Cu2PbCl6 (R3)

This crystal was modelled from Cu2SnCl6 (R3; itself a constructed crystal) by replacing Sn by Pb.

r2SCAN+D3(BJ): meta-GGA DFT (our DFT code), gave the structure
rVV10: plane-wave DFT (our DFT code), relaxed for itself
mTASK: meta-GGA DFT (VASP), at the r2SCAN+D3(BJ) geometry
HSE06+D3(BJ): hybrid DFT (our DFT code), relaxed for itself

Computing times, on virtual CPUs of a shared AMD EPYC server
Method | k-points | One run
r2SCAN+D3(BJ) (our DFT code) | 6×6×6 | 1.8 min on 1 CPU
rVV10 (our DFT code) | 6×6×6 | 72 s on 1 CPU
r2SCAN+rVV10 (VASP) | 6×6×6 | not given
mTASK (VASP) | 6×6×6 | not given
HSE06+D3(BJ) (our DFT code) | 6×6×6 | 3.5 min on 6 CPUs
One run is the wall time to compute the 9-atom cell from scratch, at fixed geometry with those k-points, plus any analysis of its bands, orbitals and charges, which differs between methods.

HSE06+D3(BJ) (our DFT code): In tests on layered crystals, this functional made a layer's own lattice about 1% too small, and put the layers about 3% too close. mTASK is a more strongly nonlocal form of the meta-GGA TASK, made for the gaps of low-dimensional materials. The density of states is a broadened average over interpolated bands, and can be 20% or more from the value at the Fermi level itself.

data_Cu2PbCl6
_symmetry_space_group_name_H-M 'R3'
_symmetry_Int_Tables_number 146
_cell_length_a 6.471
_cell_length_b 6.471
_cell_length_c 18.182
_cell_angle_alpha 90
_cell_angle_beta 90
_cell_angle_gamma 120
loop_
_atom_site_label
_atom_site_fract_x
_atom_site_fract_y
_atom_site_fract_z
Cl1 0.0072 0.6666 0.3167
Cl2 0.3441 0.015 0.1522
Cu1 0 0 0.9816
Cu2 0 0 0.1534
Pb1 0 0 0.4027

Property | r2SCAN+D3(BJ) | rVV10 | mTASK | HSE06+D3(BJ)
Formation energy (eV/atom) | −0.818 | −0.803 | n/a | −0.704
Volume per atom (Å³) | 24.42 | 25.15 | n/a | 23.30
Bulk modulus (GPa) | n/a | 18 | n/a | n/a
Density of states at E_F (states/eV per atom) | 0.52 | 0.75 | 0.61 | n/a
Shear modulus (GPa) | n/a | 5 | n/a | n/a
Highest phonon at Γ (cm⁻¹) | 308 | 298 | n/a | 287

It has no band gap in r2SCAN+D3(BJ), and the states at the Fermi level are mainly Cu d and Cl p.

At 0 K, r2SCAN+D3(BJ) finds no imaginary vibration at the zone centre.